Relaxed structures: C2/m Nb6C5(021) on I41/amd Sn(110)

3 cells of Nb6C5(021) on 9 of Sn(110), with [3-12] along [001]; the film is strained by +1.9% and +0.9% in the plane and −0.7% along its normal. The learned potential PET-MAD placed the film on the substrate, for up to three pairs of terminations. DFT then relaxed up to 6 Å on each side of the interface, with the rest of the substrate held and the rest of the film rigid, and the same atoms of each slab alone.

The interface (60 C, 72 Nb and 54 Sn atoms), relaxed in r2SCAN+rVV10:
186
Lattice="-9.5558 0 0 1.5926 -12.381 0 0 0 38.4" pbc="T T F"
Sn -6.366 -12.376 6.746
Sn -3.18 -12.376 6.746
Sn 0.005 -12.376 6.746
Sn -7.958 -8.249 6.746
Sn -4.773 -8.249 6.746
Sn -1.588 -8.249 6.746
Sn -6.366 -4.122 6.746
Sn -3.18 -4.122 6.746
Sn 0.005 -4.122 6.746
Sn -7.156 -10.313 8.733
Sn -3.97 -10.313 8.733
Sn -0.785 -10.313 8.733
Sn -8.748 -6.186 8.733
Sn -5.563 -6.186 8.733
Sn -2.378 -6.186 8.733
Sn -7.156 -2.059 8.733
Sn -3.97 -2.059 8.733
Sn -0.785 -2.059 8.733
Sn -7.953 -12.376 10.867
Sn -4.768 -12.376 10.867
Sn -1.582 -12.376 10.867
Sn -6.36 -8.249 10.867
Sn -3.175 -8.249 10.867
Sn 0.01 -8.249 10.867
Sn -7.953 -4.122 10.867
Sn -4.768 -4.122 10.867
Sn -1.582 -4.122 10.867
Sn -5.518 -10.224 12.831
Sn -2.38 -10.4 12.95
Sn 0.779 -10.357 12.907
Sn -4.041 -6.287 12.857
Sn -0.719 -6.127 12.859
Sn -2.387 -1.983 12.94
Sn -7.066 -6.128 13.02
Sn -5.595 -2.143 12.972
Sn -8.849 -2.024 12.958
Sn -5.887 -12.371 14.735
Sn -3.223 -4.194 14.689
Sn -8.148 -8.232 14.857
Sn -1.7 -8.221 14.94
Sn -4.9 -8.238 14.958
Sn 0.045 -4.12 14.987
Sn -4.391 -0.15 15.129
Sn -6.518 -4.028 15.339
Sn -1.242 -0.037 15.274
Sn -7.264 -10.432 16.621
Sn -1.869 -5.934 16.705
Sn -4.99 -6.054 16.93
Sn -1.149 -10.274 16.975
Sn -4.005 -2.626 16.988
Sn -4.287 -10.212 17.187
Sn -1.026 -2.423 17.2
Sn -7.473 -1.259 17.466
Sn -8.119 -6.745 17.773
Nb -6.362 -3.997 18.709
Nb 1.071 -12.239 18.77
Nb -2.611 -8.107 18.777
C -8.296 -4.711 18.917
C -4.547 -8.799 18.967
C -2.466 -0.528 19.025
Nb -6.596 -9.471 19.349
Nb -0.776 -5.344 19.358
Nb -4.457 -1.155 19.395
C 0.774 -10.283 19.503
C -2.946 -6.171 19.515
C -6.657 -2.055 19.494
Nb -5.086 -6.792 19.747
Nb -8.874 -2.721 19.677
Nb -1.356 -10.912 19.777
C -3.443 -11.676 20.08
C -7.155 -7.577 20.055
C -1.366 -3.466 20.087
Nb 0.274 -8.395 20.402
Nb -3.436 -4.272 20.417
Nb -7.178 -0.132 20.399
C -1.892 -8.942 20.617
C -5.619 -4.812 20.582
C -9.335 -0.715 20.616
Nb -3.943 -9.83 20.909
Nb -7.661 -5.702 20.904
Nb -1.822 -1.586 20.902
C -6.119 -10.37 21.212
C -0.283 -6.24 21.231
C -4.007 -2.111 21.218
Nb 1.419 -11.055 21.493
Nb -2.305 -6.937 21.5
Nb -6.035 -2.807 21.464
Nb -6.763 -8.355 22.195
Nb -0.924 -4.233 22.198
Nb -4.66 -0.096 22.209
C 0.778 -9.036 22.384
C -2.95 -4.909 22.381
C -6.673 -0.793 22.372
Nb -1.365 -9.615 22.707
Nb -5.091 -5.492 22.701
Nb -8.809 -1.362 22.695
C -3.467 -10.442 22.959
C -7.179 -6.32 22.956
C -1.346 -2.194 22.961
Nb -5.591 -11.07 23.155
Nb 0.254 -6.938 23.161
Nb -3.477 -2.813 23.158
C -7.716 -11.86 23.531
C -1.873 -7.733 23.54
C -5.599 -3.605 23.525
Nb -4.001 -8.505 23.907
Nb -7.714 -4.379 23.903
Nb -1.879 -0.254 23.904
C -6.124 -9.125 24.125
C -0.284 -4.998 24.125
C -4 -0.871 24.125
Nb -8.213 -9.961 24.348
Nb -2.374 -5.834 24.348
Nb -6.09 -1.707 24.348
C -0.814 -10.543 24.692
C -4.53 -6.416 24.692
C -8.246 -2.289 24.692
Nb -2.837 -11.211 24.919
Nb -6.553 -7.084 24.919
Nb -0.713 -2.957 24.919
Nb -1.443 -8.511 25.618
Nb -5.159 -4.384 25.618
Nb -8.875 -0.257 25.618
C -3.466 -9.182 25.844
C -7.183 -5.055 25.844
C -1.343 -0.928 25.844
Nb -5.626 -9.767 26.185
Nb 0.214 -5.64 26.185
Nb -3.502 -1.513 26.185
C -7.713 -10.596 26.412
C -1.873 -6.469 26.412
C -5.589 -2.342 26.412
Nb -0.284 -11.222 26.639
Nb -4.001 -7.095 26.639
Nb -7.717 -2.968 26.639
C -2.414 -11.989 26.994
C -6.13 -7.862 26.994
C -0.29 -3.735 26.994
Nb -8.245 -8.647 27.368
Nb -2.405 -4.52 27.368
Nb -6.122 -0.393 27.368
C -0.813 -9.28 27.585
C -4.529 -5.153 27.585
C -8.245 -1.026 27.585
Nb -2.908 -10.075 27.833
Nb -6.625 -5.948 27.833
Nb -0.785 -1.821 27.833
C -5.061 -10.684 28.164
C 0.778 -6.557 28.164
C -2.938 -2.43 28.164
Nb -7.106 -11.379 28.337
Nb -1.267 -7.251 28.337
Nb -4.983 -3.124 28.337
Nb -5.68 -8.649 29.01
Nb 0.159 -4.522 29.01
Nb -3.557 -0.395 29.01
C -7.729 -9.348 29.316
C -1.89 -5.221 29.316
C -5.606 -1.095 29.316
Nb -0.323 -9.888 29.648
Nb -4.039 -5.761 29.648
Nb -7.755 -1.634 29.648
C -2.376 -10.779 29.931
C -6.092 -6.652 29.931
C -0.252 -2.525 29.931
Nb -4.588 -11.311 30.102
Nb -8.304 -7.184 30.102
Nb -2.464 -3.057 30.102
C -6.664 -12.147 30.506
C -0.825 -8.02 30.506
C -4.541 -3.893 30.506
Nb -2.921 -8.763 30.608
Nb -6.637 -4.636 30.608
Nb -0.798 -0.509 30.608
Nb -7.251 -10.27 31.122
C -5.048 -9.429 31.114
Nb -1.411 -6.143 31.122
C -8.764 -5.302 31.114
Nb -5.127 -2.016 31.122
C -2.924 -1.175 31.114
C 0.292 -11.003 31.505
C -3.424 -6.876 31.505
C -7.14 -2.749 31.505
Nb -1.623 -11.619 31.701
Nb -5.339 -7.492 31.701
Nb -9.055 -3.365 31.701

The strained slab of C2/m Nb6C5(021) alone (60 C and 72 Nb atoms), relaxed in r2SCAN+rVV10:
132
Lattice="-9.5558 0 0 1.5926 -12.381 0 0 0 25.92" pbc="T T F"
Nb 1.081 -12.263 6.533
Nb -2.635 -8.136 6.533
Nb -6.351 -4.009 6.533
C -4.564 -8.755 6.675
C -8.28 -4.628 6.675
C -2.44 -0.501 6.675
C 0.799 -10.306 7.088
Nb -6.566 -9.471 7.118
C -2.917 -6.179 7.088
Nb -0.726 -5.344 7.118
C -6.633 -2.052 7.088
Nb -4.442 -1.217 7.118
Nb -1.335 -10.959 7.535
Nb -5.052 -6.832 7.535
Nb -8.768 -2.705 7.535
C -3.426 -11.734 7.74
C -7.143 -7.607 7.74
C -1.303 -3.48 7.74
Nb 0.307 -8.442 8.107
Nb -3.409 -4.315 8.107
Nb -7.125 -0.188 8.107
C -1.876 -8.973 8.322
C -5.592 -4.846 8.322
C -9.308 -0.718 8.322
Nb -3.933 -9.851 8.558
Nb -7.649 -5.724 8.558
Nb -1.809 -1.597 8.558
C -6.096 -10.394 8.916
C -0.257 -6.267 8.916
C -3.973 -2.14 8.916
Nb 1.42 -11.091 9.193
Nb -2.296 -6.964 9.193
Nb -6.012 -2.837 9.193
Nb -6.719 -8.369 9.898
Nb -0.879 -4.242 9.898
Nb -4.595 -0.115 9.898
C 0.804 -9.048 10.077
C -2.912 -4.921 10.077
C -6.629 -0.794 10.077
Nb -1.345 -9.647 10.4
Nb -5.061 -5.52 10.4
Nb -8.777 -1.393 10.4
C -3.438 -10.464 10.649
C -7.154 -6.337 10.649
C -1.314 -2.21 10.649
Nb -5.555 -11.087 10.846
Nb 0.285 -6.96 10.846
Nb -3.431 -2.833 10.846
C -7.68 -11.883 11.23
C -1.841 -7.756 11.23
C -5.557 -3.629 11.23
Nb -3.964 -8.535 11.597
Nb -7.681 -4.408 11.597
Nb -1.841 -0.281 11.597
C -6.093 -9.145 11.82
C -0.253 -5.018 11.82
C -3.969 -0.891 11.82
Nb -8.182 -9.981 12.043
Nb -2.342 -5.854 12.043
Nb -6.058 -1.727 12.043
C -0.783 -10.564 12.387
C -4.499 -6.437 12.387
C -8.215 -2.309 12.387
Nb -2.805 -11.231 12.614
Nb -6.521 -7.104 12.614
Nb -0.682 -2.977 12.614
Nb -1.411 -8.532 13.312
Nb -5.127 -4.405 13.312
Nb -8.844 -0.278 13.312
C -3.435 -9.202 13.539
C -7.151 -5.075 13.539
C -1.312 -0.948 13.539
Nb -5.594 -9.787 13.88
Nb 0.245 -5.66 13.88
Nb -3.471 -1.533 13.88
C -7.681 -10.616 14.107
C -1.842 -6.489 14.107
C -5.558 -2.362 14.107
Nb -0.253 -11.242 14.334
Nb -3.969 -7.115 14.334
Nb -7.685 -2.988 14.334
C -2.383 -12.009 14.688
C -6.099 -7.882 14.688
C -0.259 -3.755 14.688
Nb -8.214 -8.667 15.063
Nb -2.374 -4.54 15.063
Nb -6.09 -0.413 15.063
C -0.781 -9.3 15.28
C -4.498 -5.173 15.28
C -8.214 -1.046 15.28
Nb -2.877 -10.095 15.528
Nb -6.593 -5.968 15.528
Nb -0.753 -1.841 15.528
C -5.03 -10.704 15.859
C 0.81 -6.577 15.859
C -2.906 -2.45 15.859
Nb -7.075 -11.399 16.032
Nb -1.235 -7.272 16.032
Nb -4.952 -3.145 16.032
Nb -5.649 -8.669 16.705
Nb 0.191 -4.542 16.705
Nb -3.526 -0.415 16.705
C -7.698 -9.369 17.011
C -1.858 -5.242 17.011
C -5.574 -1.115 17.011
Nb -0.292 -9.908 17.343
Nb -4.008 -5.781 17.343
Nb -7.724 -1.654 17.343
C -2.344 -10.799 17.626
C -6.06 -6.672 17.626
C -0.22 -2.545 17.626
Nb -4.556 -11.331 17.797
Nb -8.272 -7.204 17.797
Nb -2.433 -3.078 17.797
C -6.633 -12.167 18.201
C -0.793 -8.04 18.201
C -4.509 -3.913 18.201
Nb -2.89 -8.783 18.303
Nb -6.606 -4.656 18.303
Nb -0.766 -0.529 18.303
Nb -7.219 -10.29 18.817
C -5.016 -9.45 18.809
Nb -1.38 -6.163 18.817
C -8.732 -5.323 18.809
Nb -5.096 -2.036 18.817
C -2.893 -1.196 18.809
C 0.324 -11.023 19.2
C -3.392 -6.896 19.2
C -7.108 -2.769 19.2
Nb -1.591 -11.639 19.396
Nb -5.308 -7.512 19.396
Nb -9.024 -3.385 19.396

The interface (60 C, 72 Nb and 54 Sn atoms), relaxed in r2SCAN+rVV10:
186
Lattice="-9.5558 0 0 1.5926 -12.381 0 0 0 38.4" pbc="T T F"
Sn -6.366 -12.376 6.563
Sn -3.18 -12.376 6.563
Sn 0.005 -12.376 6.563
Sn -7.958 -8.249 6.563
Sn -4.773 -8.249 6.563
Sn -1.588 -8.249 6.563
Sn -6.366 -4.122 6.563
Sn -3.18 -4.122 6.563
Sn 0.005 -4.122 6.563
Sn -7.156 -10.313 8.55
Sn -3.97 -10.313 8.55
Sn -0.785 -10.313 8.55
Sn -8.748 -6.186 8.55
Sn -5.563 -6.186 8.55
Sn -2.378 -6.186 8.55
Sn -7.156 -2.059 8.55
Sn -3.97 -2.059 8.55
Sn -0.785 -2.059 8.55
Sn -7.953 -12.376 10.684
Sn -4.768 -12.376 10.684
Sn -1.582 -12.376 10.684
Sn -6.36 -8.249 10.684
Sn -3.175 -8.249 10.684
Sn 0.01 -8.249 10.684
Sn -7.953 -4.122 10.684
Sn -4.768 -4.122 10.684
Sn -1.582 -4.122 10.684
Sn -5.418 -1.958 12.634
Sn -2.331 -10.368 12.681
Sn 0.909 -10.254 12.745
Sn -2.249 -2.042 12.688
Sn -5.408 -10.335 12.823
Sn -3.947 -6.219 12.759
Sn -7.116 -6.104 12.759
Sn -0.654 -6.031 12.807
Sn -8.693 -2.134 12.811
Sn -1.659 -8.227 14.518
Sn -5.882 -4.055 14.609
Sn -6.836 -12.248 14.69
Sn -2.785 -4.197 14.718
Sn -3.517 -12.267 14.773
Sn -8.033 -8.127 14.751
Sn -0.462 -12.332 14.856
Sn -5.018 -8.215 15.018
Sn 0.347 -3.996 15.273
Sn -6.955 -1.928 16.41
Sn -0.194 -9.958 16.525
Sn -2.886 -6.573 16.573
Sn -3.336 -10.057 16.734
Sn -0.647 -1.615 16.941
Sn -6.062 -5.486 17.262
Sn 0.032 -6.528 17.458
Sn -6.423 -10.806 17.611
Sn -3.98 -2.448 17.579
Nb -0.845 -12.235 18.604
Nb -4.648 -8.093 18.556
Nb -8.299 -3.96 18.589
C -6.628 -8.814 18.748
C -4.432 -0.531 18.741
C -0.75 -4.687 18.762
Nb 0.867 -9.441 19.109
Nb -2.76 -5.341 19.137
Nb -6.49 -1.232 19.151
C -1.217 -10.268 19.338
C -4.935 -6.126 19.313
C -8.613 -2.005 19.33
Nb -3.409 -11.011 19.661
Nb -7.175 -6.898 19.671
Nb -1.28 -2.758 19.676
C -5.52 -11.698 19.837
C -3.39 -3.443 19.845
C 0.272 -7.562 19.872
Nb -1.717 -8.396 20.203
Nb -5.416 -4.243 20.169
Nb -9.121 -0.151 20.175
C -3.963 -8.936 20.407
C -7.681 -4.81 20.445
C -1.818 -0.68 20.439
Nb -6.003 -9.665 20.741
Nb -3.881 -1.407 20.747
Nb -0.177 -5.537 20.757
Nb -0.857 -11.077 21.407
Nb -4.577 -6.941 21.379
Nb -8.284 -2.824 21.405
C -2.865 -11.727 21.639
C -6.59 -7.602 21.634
C -0.744 -3.468 21.646
Nb -4.989 -12.332 21.997
Nb 0.84 -8.204 22.014
Nb -2.873 -4.076 22
C -1.29 -9.028 22.186
C -5.003 -4.9 22.176
C -8.713 -0.77 22.183
Nb -3.432 -9.634 22.383
Nb -7.133 -5.508 22.386
Nb -1.295 -1.379 22.391
C -5.522 -10.435 22.782
C 0.319 -6.305 22.79
C -3.395 -2.175 22.788
Nb -7.657 -11.201 23.139
Nb -1.828 -7.073 23.141
Nb -5.532 -2.945 23.136
C -0.229 -11.823 23.369
C -3.951 -7.694 23.358
C -7.661 -3.572 23.368
Nb -6.026 -8.537 23.591
Nb -0.187 -4.413 23.598
Nb -3.906 -0.281 23.595
C -8.19 -9.118 23.934
C -2.35 -4.992 23.934
C -6.066 -0.864 23.934
Nb -0.656 -9.786 24.161
Nb -4.372 -5.659 24.161
Nb -8.089 -1.532 24.161
Nb -5.102 -11.213 24.86
Nb 0.738 -7.087 24.86
Nb -2.978 -2.959 24.86
C -7.126 -11.884 25.086
C -1.286 -7.757 25.086
C -5.002 -3.63 25.086
Nb -3.445 -8.342 25.427
Nb -7.162 -4.215 25.427
Nb -1.322 -0.088 25.427
C -5.533 -9.171 25.654
C 0.307 -5.044 25.654
C -3.409 -0.917 25.654
Nb -7.66 -9.797 25.881
Nb -1.82 -5.67 25.881
Nb -5.536 -1.543 25.881
C -0.23 -10.571 26.241
C -3.946 -6.444 26.241
C -7.662 -2.317 26.241
Nb -2.342 -11.347 26.603
Nb -6.058 -7.22 26.603
Nb -0.219 -3.093 26.603
C -4.489 -11.966 26.81
C -8.205 -7.839 26.81
C -2.365 -3.712 26.81
Nb -0.734 -8.672 27.069
Nb -4.45 -4.545 27.069
Nb -8.166 -0.418 27.069
C -2.88 -9.257 27.413
C -6.596 -5.13 27.413
C -0.757 -1.003 27.413
Nb -4.906 -9.954 27.618
Nb -8.622 -5.826 27.618
Nb -2.782 -1.699 27.618
Nb 0.212 -11.357 28.259
Nb -3.505 -7.23 28.259
Nb -7.221 -3.103 28.259
C -1.822 -12.06 28.537
C -5.538 -7.933 28.537
C 0.302 -3.806 28.537
Nb -7.71 -8.498 28.81
Nb -1.871 -4.37 28.81
Nb -5.587 -0.243 28.81
C -0.221 -9.315 29.147
C -3.938 -5.188 29.147
C -7.654 -1.061 29.147
Nb -2.38 -9.891 29.374
Nb -6.096 -5.764 29.374
Nb -0.256 -1.637 29.374
C -4.479 -10.737 29.757
C -8.195 -6.61 29.757
C -2.356 -2.483 29.757
Nb -6.619 -11.485 30.198
Nb -0.78 -7.358 30.198
Nb -4.496 -3.231 30.198
C 0.795 -12.144 30.379
Nb -5.035 -8.743 30.369
C -2.921 -8.017 30.379
Nb -8.751 -4.616 30.369
C -6.637 -3.89 30.379
Nb -2.911 -0.489 30.369
C -7.108 -9.406 30.9
C -1.269 -5.279 30.9
C -4.985 -1.152 30.9
Nb 0.422 -10.071 30.975
Nb -3.294 -5.944 30.975
Nb -7.01 -1.817 30.975
Nb -3.95 -11.684 31.596
Nb -7.667 -7.557 31.596
Nb -1.827 -3.43 31.596
C -5.782 -12.286 31.904
C 0.057 -8.159 31.904
C -3.659 -4.032 31.904

The strained slab of C2/m Nb6C5(021) alone (60 C and 72 Nb atoms), relaxed in r2SCAN+rVV10:
132
Lattice="-9.5558 0 0 1.5926 -12.381 0 0 0 26.88" pbc="T T F"
Nb -0.949 -12.168 6.832
Nb -4.665 -8.041 6.832
Nb -8.381 -3.914 6.832
C -6.62 -8.706 6.94
C -0.78 -4.579 6.94
C -4.496 -0.452 6.94
C -1.265 -10.249 7.404
C -4.981 -6.122 7.404
C -8.697 -1.995 7.404
Nb 0.937 -9.504 7.493
Nb -2.779 -5.377 7.493
Nb -6.495 -1.25 7.493
Nb -3.432 -11.009 7.899
Nb -7.148 -6.882 7.899
Nb -1.309 -2.755 7.899
C -5.549 -11.707 8.009
C 0.291 -7.58 8.009
C -3.425 -3.453 8.009
Nb -1.735 -8.384 8.353
Nb -5.451 -4.257 8.353
Nb -9.167 -0.13 8.353
C -3.978 -8.911 8.592
C -7.694 -4.784 8.592
C -1.854 -0.657 8.592
Nb -6.045 -9.738 8.829
Nb -0.205 -5.611 8.829
Nb -3.921 -1.484 8.829
Nb -0.888 -11.048 9.574
Nb -4.604 -6.921 9.574
Nb -8.32 -2.794 9.574
C -2.921 -11.697 9.813
C -6.637 -7.57 9.813
C -0.797 -3.443 9.813
Nb -5.033 -12.358 10.149
Nb 0.807 -8.231 10.149
Nb -2.909 -4.104 10.149
C -1.344 -9.005 10.346
C -5.06 -4.878 10.346
C -8.777 -0.751 10.346
Nb -3.486 -9.584 10.557
Nb -7.202 -5.457 10.557
Nb -1.362 -1.33 10.557
C -5.579 -10.399 10.931
C 0.261 -6.272 10.931
C -3.455 -2.145 10.931
Nb -7.702 -11.167 11.301
Nb -1.863 -7.04 11.301
Nb -5.579 -2.913 11.301
C -0.285 -11.803 11.533
C -4.001 -7.676 11.533
C -7.718 -3.549 11.533
Nb -6.085 -8.511 11.748
Nb -0.245 -4.384 11.748
Nb -3.961 -0.257 11.748
C -8.235 -9.104 12.096
C -2.395 -4.977 12.096
C -6.111 -0.85 12.096
Nb -0.701 -9.771 12.323
Nb -4.417 -5.644 12.323
Nb -8.133 -1.517 12.323
Nb -5.147 -11.199 13.022
Nb 0.693 -7.072 13.022
Nb -3.023 -2.945 13.022
C -7.171 -11.87 13.248
C -1.331 -7.743 13.248
C -5.047 -3.616 13.248
Nb -3.49 -8.327 13.589
Nb -7.206 -4.2 13.589
Nb -1.367 -0.073 13.589
C -5.577 -9.157 13.816
C 0.262 -5.03 13.816
C -3.454 -0.903 13.816
Nb -7.705 -9.783 14.043
Nb -1.865 -5.656 14.043
Nb -5.581 -1.529 14.043
C -0.275 -10.556 14.403
C -3.991 -6.429 14.403
C -7.707 -2.302 14.403
Nb -2.387 -11.332 14.765
Nb -6.103 -7.205 14.765
Nb -0.264 -3.078 14.765
C -4.534 -11.952 14.972
C -8.25 -7.825 14.972
C -2.41 -3.698 14.972
Nb -0.779 -8.657 15.231
Nb -4.495 -4.53 15.231
Nb -8.211 -0.403 15.231
C -2.925 -9.243 15.575
C -6.641 -5.116 15.575
C -0.801 -0.989 15.575
Nb -4.95 -9.939 15.78
Nb -8.667 -5.812 15.78
Nb -2.827 -1.685 15.78
Nb 0.167 -11.343 16.421
Nb -3.549 -7.216 16.421
Nb -7.266 -3.089 16.421
C -1.866 -12.046 16.699
C -5.583 -7.919 16.699
C 0.257 -3.792 16.699
Nb -7.755 -8.483 16.972
Nb -1.916 -4.356 16.972
Nb -5.632 -0.229 16.972
C -0.266 -9.301 17.309
C -3.983 -5.174 17.309
C -7.699 -1.047 17.309
Nb -2.425 -9.876 17.536
Nb -6.141 -5.75 17.536
Nb -0.301 -1.623 17.536
C -4.524 -10.723 17.919
C -8.24 -6.596 17.919
C -2.4 -2.469 17.919
Nb -6.664 -11.471 18.36
Nb -0.825 -7.344 18.36
Nb -4.541 -3.217 18.36
C 0.75 -12.13 18.541
Nb -5.08 -8.729 18.531
C -2.966 -8.003 18.541
Nb -8.796 -4.602 18.531
C -6.682 -3.876 18.541
Nb -2.956 -0.475 18.531
Nb 0.377 -10.057 19.137
C -7.153 -9.392 19.062
Nb -3.339 -5.93 19.137
C -1.314 -5.265 19.062
Nb -7.055 -1.803 19.137
C -5.03 -1.138 19.062
Nb -3.995 -11.669 19.758
Nb -7.711 -7.542 19.758
Nb -1.872 -3.415 19.758
C -5.827 -12.271 20.067
C 0.012 -8.144 20.067
C -3.704 -4.017 20.067

The interface (60 C, 72 Nb and 54 Sn atoms), relaxed in r2SCAN+rVV10:
186
Lattice="-9.5558 0 0 1.5926 -12.381 0 0 0 38.4" pbc="T T F"
Sn -6.366 -12.376 6.72
Sn -3.18 -12.376 6.72
Sn 0.005 -12.376 6.72
Sn -7.958 -8.249 6.72
Sn -4.773 -8.249 6.72
Sn -1.588 -8.249 6.72
Sn -6.366 -4.122 6.72
Sn -3.18 -4.122 6.72
Sn 0.005 -4.122 6.72
Sn -7.156 -10.313 8.707
Sn -3.97 -10.313 8.707
Sn -0.785 -10.313 8.707
Sn -8.748 -6.186 8.707
Sn -5.563 -6.186 8.707
Sn -2.378 -6.186 8.707
Sn -7.156 -2.059 8.707
Sn -3.97 -2.059 8.707
Sn -0.785 -2.059 8.707
Sn -7.953 -12.376 10.841
Sn -4.768 -12.376 10.841
Sn -1.582 -12.376 10.841
Sn -6.36 -8.249 10.841
Sn -3.175 -8.249 10.841
Sn 0.01 -8.249 10.841
Sn -7.953 -4.122 10.841
Sn -4.768 -4.122 10.841
Sn -1.582 -4.122 10.841
Sn 0.695 -10.315 12.751
Sn -5.271 -1.952 12.847
Sn -2.488 -10.395 12.893
Sn -4.029 -6.205 12.912
Sn -7.013 -6.139 12.854
Sn -8.647 -2.065 12.946
Sn -2.177 -2.018 12.923
Sn -5.551 -10.208 13.015
Sn -0.562 -6.128 12.964
Sn -6.602 -3.8 14.649
Sn -8.016 -8.278 14.683
Sn -2.11 -8.031 14.667
Sn 0.239 -12.239 14.822
Sn -3.047 -4.165 14.779
Sn -6.309 -12.299 14.94
Sn -4.442 -0.08 15.144
Sn -0.043 -4.149 15.231
Sn -5.071 -8.313 15.386
Sn -1.069 -10.174 16.468
Sn 0.637 -6.714 16.942
Sn -4.612 -10.85 16.989
Sn -6.364 -1.8 17.046
Sn -2.288 -6.325 17.185
Sn -6.258 -5.274 17.193
Sn -0.889 -1.587 17.273
Sn -3.766 -3.178 17.375
Sn -7.874 -9.559 17.604
C -0.093 -12.111 18.426
C -3.582 -7.766 18.383
C -7.42 -3.733 18.418
Nb -5.479 -8.451 18.599
Nb 0.228 -4.43 18.657
Nb -3.597 -0.291 18.669
Nb -0.551 -10.081 19.376
Nb -4.197 -5.836 19.371
Nb -7.983 -1.791 19.39
C -2.516 -10.764 19.513
C -6.181 -6.611 19.485
C -0.409 -2.515 19.498
Nb -4.583 -11.355 19.89
Nb -8.271 -7.274 19.861
Nb -2.456 -3.096 19.948
C -6.718 -12.146 20.031
C -0.864 -8.038 20.038
C -4.618 -3.864 20.112
Nb -2.99 -8.631 20.197
Nb -0.924 -0.399 20.221
Nb -6.739 -4.52 20.251
C -5.115 -9.409 20.548
C -8.846 -5.322 20.57
C -3.044 -1.162 20.605
Nb -7.229 -10.261 20.949
Nb -1.374 -6.153 20.978
Nb -5.128 -2.003 21.018
C 0.176 -10.844 21.217
C -3.52 -6.693 21.216
C -7.274 -2.573 21.23
Nb -1.922 -11.68 21.516
Nb -5.604 -7.55 21.481
Nb 0.215 -3.444 21.502
C -4.075 -12.223 21.816
C -7.769 -8.106 21.784
C -1.937 -3.979 21.828
Nb -0.221 -8.793 22.067
Nb -3.943 -4.662 22.08
Nb -7.672 -0.523 22.072
Nb -4.692 -10.2 22.698
Nb -8.395 -6.081 22.697
Nb -2.571 -1.944 22.726
C -6.712 -10.891 22.939
C -0.862 -6.776 22.943
C -4.59 -2.639 22.964
Nb 0.697 -11.471 23.282
Nb -3.022 -7.347 23.283
Nb -6.745 -3.222 23.291
C -1.393 -12.303 23.542
C -5.109 -8.173 23.524
C -8.825 -4.053 23.532
Nb -7.226 -8.802 23.728
Nb -1.386 -4.683 23.749
Nb -5.114 -0.545 23.751
C 0.195 -9.585 24.107
C -3.521 -5.458 24.107
C -7.237 -1.331 24.107
Nb -1.929 -10.355 24.47
Nb -5.645 -6.229 24.47
Nb 0.194 -2.102 24.47
C -4.058 -10.979 24.696
C -7.774 -6.852 24.696
C -1.934 -2.725 24.696
Nb -6.147 -11.815 24.919
Nb -0.308 -7.688 24.919
Nb -4.024 -3.561 24.919
C -2.464 -8.27 25.263
C -6.18 -4.143 25.263
C -0.341 -0.016 25.263
Nb -4.487 -8.937 25.49
Nb -8.203 -4.81 25.49
Nb -2.363 -0.683 25.49
Nb 0.623 -10.365 26.188
Nb -3.093 -6.238 26.188
Nb -6.809 -2.111 26.188
C -1.4 -11.036 26.415
C -5.117 -6.909 26.415
C -8.833 -2.782 26.415
Nb -3.553 -11.631 26.762
Nb -7.269 -7.504 26.762
Nb -1.429 -3.377 26.762
C 0.19 -8.325 26.978
C -3.527 -4.198 26.978
C -7.243 -0.071 26.978
Nb -1.946 -8.961 27.22
Nb -5.662 -4.834 27.22
Nb -9.379 -0.707 27.22
C -4.065 -9.729 27.573
C -7.781 -5.602 27.573
C -1.942 -1.475 27.573
Nb -6.162 -10.524 27.927
Nb -0.323 -6.397 27.927
Nb -4.039 -2.27 27.927
C 1.245 -11.137 28.177
C -2.471 -7.01 28.177
C -6.187 -2.883 28.177
Nb -0.888 -11.924 28.344
Nb -4.605 -7.797 28.344
Nb -8.321 -3.67 28.344
C -6.734 -8.427 28.71
C -0.894 -4.3 28.71
C -4.61 -0.172 28.71
Nb 0.779 -9.081 28.929
Nb -2.937 -4.954 28.929
Nb -6.653 -0.827 28.929
Nb -3.602 -10.422 29.654
Nb -7.318 -6.295 29.654
Nb -1.478 -2.168 29.654
C -5.648 -11.228 29.916
C 0.192 -7.101 29.916
C -3.525 -2.974 29.916
Nb -7.894 -11.753 30.146
Nb -2.055 -7.626 30.146
Nb -5.771 -3.499 30.146
C -4.091 -8.426 30.516
C -7.807 -4.299 30.516
C -1.967 -0.172 30.516
Nb -6.218 -9.124 30.585
Nb -0.378 -4.997 30.585
Nb -4.094 -0.87 30.585
Nb -1 -10.689 31.106
C 1.175 -9.898 31.099
Nb -4.716 -6.562 31.106
C -2.541 -5.771 31.099
Nb -8.433 -2.435 31.106
C -6.257 -1.644 31.099
C -3.022 -11.416 31.581
C -6.738 -7.289 31.581
C -0.898 -3.162 31.581
Nb -4.966 -12.093 31.695
Nb 0.874 -7.966 31.695
Nb -2.842 -3.839 31.695
